Relaxed crystal structures

Hf3GaSi2 (Cmcm), relaxed in r2SCAN:
{"group": "Cmcm", "cell": {"a": 3.745, "b": 9.913, "c": 11.237}, "sites": [["Hf", "4c", 0, 0.1435, 0.25], ["Hf", "8f", 0, 0.1467, 0.5798], ["Ga", "4c", 0, 0.417, 0.25], ["Si", "8f", 0, 0.4211, 0.5836]]}

Ta3GaSi5 (C2), relaxed in r2SCAN:
{"group": "C2", "cell": {"a": 4.801, "b": 8.324, "c": 6.621, "beta": 89.78}, "sites": [["Ta", "2a", 0, 0.5, 0], ["Ta", "4c", 0.259, 0.2453, 0.3399], ["Ga", "2a", 0, 0.162, 0], ["Si", "2a", 0, 0.836, 0], ["Si", "4c", 0.2422, 0.9168, 0.3303], ["Si", "4c", 0.7639, 0.0727, 0.3338]]}

W3GaSi5 (C2), relaxed in r2SCAN:
{"group": "C2", "cell": {"a": 4.661, "b": 8.056, "c": 6.533, "beta": 89.44}, "sites": [["W", "2a", 0, 0.5, 0], ["W", "4c", 0.2535, 0.252, 0.3399], ["Ga", "2a", 0, 0.1649, 0], ["Si", "2a", 0, 0.8356, 0], ["Si", "4c", 0.2424, 0.9205, 0.3303], ["Si", "4c", 0.7569, 0.0802, 0.3342]]}

Ta5GaSi3 (Pnma), relaxed in r2SCAN:
{"group": "Pnma", "cell": {"a": 6.578, "b": 12.854, "c": 6.712}, "sites": [["Ta", "4c", 0.3319, 0.25, -0.0123], ["Ta", "8d", -0.0113, 0.0847, 0.1683], ["Ta", "8d", 0.16, 0.1231, 0.6748], ["Ga", "4c", 0.1929, 0.25, 0.3454], ["Si", "4c", 0.956, 0.25, 0.8988], ["Si", "8d", 0.174, 0.9618, 0.467]]}

Ta5Si4 (Pnma), no spin, relaxed in r2SCAN:
{"group": "Pnma", "cell": {"a": 6.532, "b": 12.883, "c": 6.644}, "sites": [["Ta", "4c", 0.3333, 0.25, -0.0002], ["Ta", "8d", -0.0102, 0.0868, 0.1717], ["Ta", "8d", 0.1622, 0.1237, 0.67], ["Si", "4c", 0.1949, 0.25, 0.3503], ["Si", "4c", 0.9588, 0.25, 0.8974], ["Si", "8d", 0.1748, 0.9613, 0.4655]]}

Ta3Ga2Si4 (Fddd), relaxed in r2SCAN:
{"group": "Fddd", "origin": 1, "cell": {"a": 8.389, "b": 14.721, "c": 8.72}, "sites": [["Ta", "8a", 0, 0, 0], ["Ta", "16f", 0, 0.3316, 0], ["Ga", "16e", 0.3398, 0, 0], ["Si", "32h", 0.3413, 0.3342, 0.0009]]}

Nb3GaSi5 (P3121), relaxed in r2SCAN:
{"group": "P3_121", "cell": {"a": 8.351, "c": 6.645}, "sites": [["Nb", "3a", 0.8408, 0, "1/3"], ["Nb", "6c", 0.167, 0.6641, 0.3271], ["Ga", "3a", 0.4985, 0, "1/3"], ["Si", "3a", 0.1757, 0, "1/3"], ["Si", "6c", 0.827, 0.6653, 0.3348], ["Si", "6c", 0.5103, 0.6708, 0.3313]]}

V3GaSi5 (P3121), relaxed in r2SCAN:
{"group": "P3_121", "cell": {"a": 7.921, "c": 6.379}, "sites": [["V", "3a", 0.8419, 0, "1/3"], ["V", "6c", 0.1671, 0.6635, 0.3266], ["Ga", "3a", 0.5024, 0, "1/3"], ["Si", "3a", 0.1721, 0, "1/3"], ["Si", "6c", 0.831, 0.6658, 0.3342], ["Si", "6c", 0.507, 0.67, 0.3319]]}

Zr4GaSi3 (Cm), relaxed in r2SCAN:
{"group": "Cm", "cell": {"a": 7.601, "b": 7.556, "c": 5.362, "beta": 110.72}, "sites": [["Zr", "2a", 0.072, 0, 0.288], ["Zr", "2a", 0.5783, 0, 0.2973], ["Zr", "4b", 0.9309, 0.2492, 0.714], ["Ga", "2a", 0.2141, 0, 0.842], ["Si", "2a", 0.7134, 0, 0.848], ["Si", "4b", 0.7921, 0.2501, 0.161]]}

Nb3GaSi5 (C2), relaxed in r2SCAN:
{"group": "C2", "cell": {"a": 4.82, "b": 8.363, "c": 6.639, "beta": 89.85}, "sites": [["Nb", "2a", 0, 0.5, 0], ["Nb", "4c", 0.2574, 0.2468, 0.3401], ["Ga", "2a", 0, 0.1625, 0], ["Si", "2a", 0, 0.836, 0], ["Si", "4c", 0.2416, 0.918, 0.3299], ["Si", "4c", 0.7629, 0.0737, 0.3342]]}

Nb3GaSi5 (Cmcm), relaxed in r2SCAN:
{"group": "Cmcm", "cell": {"a": 3.552, "b": 14.08, "c": 10.859}, "sites": [["Nb", "4c", 0, 0.1028, 0.25], ["Nb", "8f", 0, 0.1053, 0.5786], ["Ga", "4c", 0, 0.7505, 0.25], ["Si", "8f", 0, 0.7503, 0.5815], ["Si", "4c", 0, 0.4409, 0.25], ["Si", "8f", 0, 0.4446, 0.5852]]}
